Relaxed structures: Fm-3m Ir(111) on P63/mcm Zr5Si3(0001)

9 cells of Ir(111) on 1 of Zr5Si3(0001), with [1-10] along [11-20]; the film is strained by −1.8% and −1.8% in the plane and +1.1% along its normal. The learned potential PET-MAD placed the film on the substrate, for up to three pairs of terminations. DFT then relaxed up to 6 Å on each side of the interface, with the rest of the substrate held and the rest of the film rigid, and the same atoms of each slab alone.

The interface (Ir54Si15Zr25), relaxed in r2SCAN+rVV10:
94
Lattice="7.9853 0 0 -3.9926 6.9155 0 0 0 40.32" pbc="T T F"
Zr 3.993 2.313 7.398
Zr -0.004 4.614 7.399
Si 3.164 0.003 8.695
Si -1.582 2.743 8.698
Si 2.411 4.179 8.698
Zr 5.977 0.004 8.912
Zr 1.005 1.74 8.913
Zr -2.99 5.184 8.914
Zr 3.995 2.306 10.139
Zr -0.001 4.612 10.138
Zr 2.031 0 11.534
Si 4.878 -0.001 11.538
Zr 6.969 1.758 11.533
Si 1.555 2.692 11.536
Si -2.438 4.222 11.538
Zr 2.976 5.156 11.534
Zr 3.993 2.305 12.925
Zr 0 4.61 12.925
Si 3.107 0 14.313
Zr 5.958 0 14.313
Zr 1.014 1.756 14.313
Si -1.554 2.691 14.313
Si 2.439 4.225 14.313
Zr -2.979 5.16 14.313
Zr -0.009 4.623 15.746
Zr 4.002 2.303 15.754
Zr 2.031 0.018 17.083
Si 4.837 0.003 17.06
Zr 6.962 1.768 17.084
Si 1.58 2.74 17.055
Si 5.561 4.194 17.056
Zr 2.987 5.16 17.073
Zr 4.001 2.303 18.841
Zr -0.013 4.625 18.773
Zr 0.969 1.751 19.592
Zr -2.976 5.204 19.581
Zr 2.013 6.893 19.585
Si -1.5 2.657 19.813
Si 2.443 4.288 19.778
Si -0.962 6.907 19.808
Ir 2.654 3.011 21.712
Ir 1.312 5.346 21.72
Ir -1.292 5.373 21.715
Ir 4.056 0.794 21.75
Ir -0.018 3.111 21.763
Ir 5.268 3.114 21.755
Ir 1.359 0.683 21.893
Ir 6.726 0.833 21.888
Ir 3.908 5.409 21.899
Ir 1.353 2.298 24.049
Ir -2.643 4.609 24.045
Ir 1.353 6.907 24.043
Ir -1.313 2.333 24.096
Ir 4.01 2.299 24.06
Ir 0.021 4.606 24.086
Ir 2.657 4.588 24.093
Ir -3.972 6.909 24.112
Ir -1.28 6.899 24.098
Ir 0.031 1.532 26.302
Ir 2.696 1.523 26.287
Ir 5.356 1.525 26.29
Ir -1.304 3.838 26.302
Ir 1.361 3.822 26.31
Ir 4.028 3.832 26.286
Ir -2.625 6.134 26.304
Ir 0.047 6.138 26.313
Ir 2.691 6.131 26.3
Ir 1.359 0.758 28.536
Ir 4.021 0.758 28.536
Ir 6.683 0.758 28.536
Ir 0.028 3.064 28.536
Ir 2.69 3.064 28.536
Ir 5.352 3.064 28.536
Ir -1.303 5.369 28.536
Ir 1.359 5.369 28.536
Ir 4.021 5.369 28.536
Ir -1.3 2.294 30.755
Ir 1.362 2.294 30.755
Ir 4.024 2.294 30.755
Ir -2.631 4.599 30.755
Ir 0.031 4.599 30.755
Ir 2.693 4.599 30.755
Ir -3.961 6.904 30.755
Ir -1.3 6.904 30.755
Ir 1.362 6.904 30.755
Ir 0.032 1.526 32.946
Ir 2.694 1.526 32.946
Ir 5.356 1.526 32.946
Ir -1.299 3.831 32.946
Ir 1.363 3.831 32.946
Ir 4.025 3.831 32.946
Ir -2.63 6.136 32.946
Ir 0.032 6.136 32.946
Ir 2.694 6.136 32.946

The strained slab of Fm-3m Ir(111) alone (Ir54), relaxed in r2SCAN+rVV10:
54
Lattice="7.9853 0 0 -3.9926 6.9155 0 0 0 25.6" pbc="T T F"
Ir 1.338 0.766 7.268
Ir 3.999 0.766 7.268
Ir 6.661 0.766 7.268
Ir 0.007 3.071 7.268
Ir 2.668 3.071 7.268
Ir 5.33 3.071 7.268
Ir -1.324 5.376 7.268
Ir 1.338 5.376 7.268
Ir 3.999 5.376 7.268
Ir -1.318 2.299 9.461
Ir 1.344 2.299 9.461
Ir 4.005 2.299 9.461
Ir -2.649 4.604 9.461
Ir 0.013 4.604 9.461
Ir 2.675 4.604 9.461
Ir -3.98 6.909 9.461
Ir -1.318 6.909 9.461
Ir 1.344 6.909 9.461
Ir 0.032 1.52 11.69
Ir 2.694 1.52 11.69
Ir 5.356 1.52 11.69
Ir -1.299 3.825 11.691
Ir 1.363 3.825 11.69
Ir 4.025 3.825 11.69
Ir -2.63 6.13 11.69
Ir 0.032 6.13 11.69
Ir 2.694 6.13 11.69
Ir 1.338 0.766 13.924
Ir 4 0.766 13.924
Ir 6.662 0.766 13.924
Ir 0.007 3.071 13.924
Ir 2.669 3.071 13.924
Ir 5.331 3.071 13.924
Ir -1.324 5.376 13.924
Ir 1.338 5.376 13.924
Ir 4 5.376 13.924
Ir -1.321 2.301 16.143
Ir 1.341 2.301 16.143
Ir 4.003 2.301 16.143
Ir -2.652 4.606 16.143
Ir 0.01 4.606 16.143
Ir 2.672 4.606 16.143
Ir -3.982 6.911 16.143
Ir -1.321 6.911 16.143
Ir 1.341 6.911 16.143
Ir 0.011 1.533 18.334
Ir 2.673 1.533 18.334
Ir 5.335 1.533 18.334
Ir -1.32 3.838 18.334
Ir 1.342 3.838 18.334
Ir 4.004 3.838 18.334
Ir -2.651 6.143 18.334
Ir 0.011 6.143 18.334
Ir 2.673 6.143 18.334

The interface (Ir54Si15Zr25), relaxed in r2SCAN+rVV10:
94
Lattice="7.9853 0 0 -3.9926 6.9155 0 0 0 38.4" pbc="T T F"
Si 3.064 0.002 6.551
Zr 5.979 0.002 6.565
Zr 1.004 1.743 6.565
Si -1.534 2.656 6.551
Si 2.459 4.262 6.552
Zr -2.991 5.181 6.564
Zr 3.994 2.306 7.671
Zr -0.003 4.612 7.67
Si 4.869 0.001 9.184
Si 1.558 2.699 9.183
Si -2.434 4.216 9.184
Zr 2.027 0.001 9.254
Zr -1.015 1.758 9.254
Zr 2.977 5.158 9.255
Zr 3.993 2.304 10.591
Zr 0 4.611 10.589
Si 3.107 0 11.994
Zr 5.958 0 11.994
Zr 1.014 1.756 11.994
Si -1.554 2.691 11.994
Si 2.439 4.225 11.994
Zr -2.979 5.16 11.994
Zr 3.993 2.305 13.382
Zr 0 4.61 13.382
Zr 2.018 0 14.761
Zr -1.002 1.743 14.766
Si 1.566 2.708 14.797
Si -2.441 4.227 14.776
Zr 3.004 5.202 14.787
Si 0.892 6.912 14.783
Zr 4.009 2.297 16.117
Zr -0.013 4.61 16.122
Si 3.169 0.008 17.499
Si -1.579 2.743 17.512
Si 2.404 4.152 17.463
Zr 0.94 1.621 17.873
Zr -3.041 5.268 17.856
Zr 2.11 6.913 17.86
Zr 3.988 2.303 18.755
Zr 0.007 4.618 18.755
Ir 2.676 4.638 19.946
Ir 0.038 0.007 20.025
Ir -1.28 2.3 20.02
Ir -1.293 6.894 20.083
Ir -2.624 4.58 20.487
Ir 1.389 2.335 20.569
Ir 1.356 6.911 20.554
Ir 4.042 2.288 21.091
Ir 0.013 4.58 21.095
Ir 0.038 1.488 22.808
Ir -2.625 6.111 22.778
Ir 2.706 6.105 22.877
Ir 2.662 1.476 23.046
Ir 5.395 1.471 23.058
Ir -1.327 3.784 23.055
Ir 1.388 3.775 23.062
Ir 4.034 3.837 23.071
Ir 0.052 6.14 23.055
Ir 1.374 0.71 25.216
Ir 4.051 0.725 25.249
Ir 6.74 0.705 25.204
Ir 0.054 3.016 25.217
Ir 2.72 3.019 25.245
Ir -1.282 5.328 25.209
Ir 1.396 5.339 25.216
Ir 4.059 5.359 25.209
Ir 5.379 3.02 25.261
Ir -1.28 2.258 27.459
Ir 1.382 2.258 27.459
Ir 4.044 2.258 27.459
Ir -2.611 4.563 27.459
Ir 0.051 4.563 27.459
Ir 2.713 4.563 27.459
Ir -3.942 6.868 27.459
Ir -1.28 6.868 27.459
Ir 1.382 6.868 27.459
Ir 0.054 1.488 29.677
Ir 2.716 1.488 29.677
Ir 5.378 1.488 29.677
Ir -1.277 3.793 29.677
Ir 1.385 3.793 29.677
Ir 4.047 3.793 29.677
Ir -2.608 6.098 29.677
Ir 0.054 6.098 29.677
Ir 2.716 6.098 29.677
Ir 1.386 0.72 31.869
Ir 4.047 0.72 31.869
Ir 6.709 0.72 31.869
Ir 0.055 3.025 31.869
Ir 2.717 3.025 31.869
Ir 5.378 3.025 31.869
Ir -1.276 5.33 31.869
Ir 1.386 5.33 31.869
Ir 4.047 5.33 31.869

The interface (Ir54Si15Zr25), relaxed in r2SCAN+rVV10:
94
Lattice="7.9853 0 0 -3.9926 6.9155 0 0 0 40.32" pbc="T T F"
Zr 3.992 2.314 7.074
Si 3.142 0.065 8.385
Si 6.36 2.692 8.389
Si 2.475 4.168 8.392
Zr 5.987 0.001 8.539
Zr 0.996 1.733 8.542
Zr -2.994 5.196 8.542
Zr -0.004 4.614 9.584
Zr 3.994 2.306 9.819
Si 1.536 2.708 11.141
Si -2.417 4.231 11.141
Si 0.88 6.893 11.14
Zr 2.033 0.005 11.164
Zr 6.964 1.757 11.164
Zr 2.979 5.152 11.164
Zr 3.993 2.305 12.545
Zr 0 4.61 12.545
Si 3.107 0 13.933
Zr 5.958 0 13.933
Zr 1.014 1.756 13.933
Si -1.554 2.691 13.933
Si 2.439 4.225 13.933
Zr -2.979 5.16 13.933
Zr 3.993 2.297 15.287
Zr 0 4.657 15.37
Zr 1.966 0.004 16.599
Si 1.497 2.724 16.656
Si -2.412 4.249 16.687
Zr 6.942 1.771 16.814
Zr 2.976 5.228 16.767
Si 0.827 6.897 16.895
Zr 3.892 2.449 17.932
Zr 0.089 4.507 18.348
Si -0.754 6.911 19.009
Zr -2.882 5.16 19.466
Zr 1.009 1.54 19.613
Si 2.48 4.214 19.617
Zr 6.068 0.007 19.716
Si -1.433 2.752 19.76
Zr 3.956 2.178 20.379
Ir 0.709 4.033 21.278
Ir -0.639 6.389 21.348
Ir -3.368 6.425 21.73
Ir -2.014 4.04 21.855
Ir -0.617 1.769 21.958
Ir 3.329 4.092 22.139
Ir 2.01 1.71 22.192
Ir 1.962 6.269 22.263
Ir 4.81 1.636 22.473
Ir -0.526 4.873 23.906
Ir 4.792 4.848 24.248
Ir 7.426 0.224 24.327
Ir 2.095 0.222 24.377
Ir 0.766 2.543 24.39
Ir 3.416 2.538 24.448
Ir 2.097 4.807 24.448
Ir 4.761 0.168 24.518
Ir 6.138 2.583 24.453
Ir 0.76 0.992 26.602
Ir 3.419 0.992 26.63
Ir 6.099 0.997 26.622
Ir -0.563 3.33 26.64
Ir 2.078 3.299 26.638
Ir 4.768 3.318 26.616
Ir -1.887 5.595 26.582
Ir 3.441 5.612 26.581
Ir 0.756 5.587 26.663
Ir -0.565 1.764 28.853
Ir 2.096 1.764 28.853
Ir 4.758 1.764 28.853
Ir -1.896 4.07 28.853
Ir 0.765 4.07 28.853
Ir 3.427 4.07 28.853
Ir -3.227 6.375 28.853
Ir -0.565 6.375 28.853
Ir 2.096 6.375 28.853
Ir 2.099 0.23 31.072
Ir 4.761 0.23 31.072
Ir 7.423 0.23 31.072
Ir 0.768 2.535 31.072
Ir 3.43 2.535 31.072
Ir 6.092 2.535 31.072
Ir -0.563 4.84 31.072
Ir 2.099 4.84 31.072
Ir 4.761 4.84 31.072
Ir 0.768 0.999 33.263
Ir 3.43 0.999 33.263
Ir 6.092 0.999 33.263
Ir -0.562 3.304 33.263
Ir 2.099 3.304 33.263
Ir 4.761 3.304 33.263
Ir -1.893 5.609 33.263
Ir 0.768 5.609 33.263
Ir 3.43 5.609 33.263
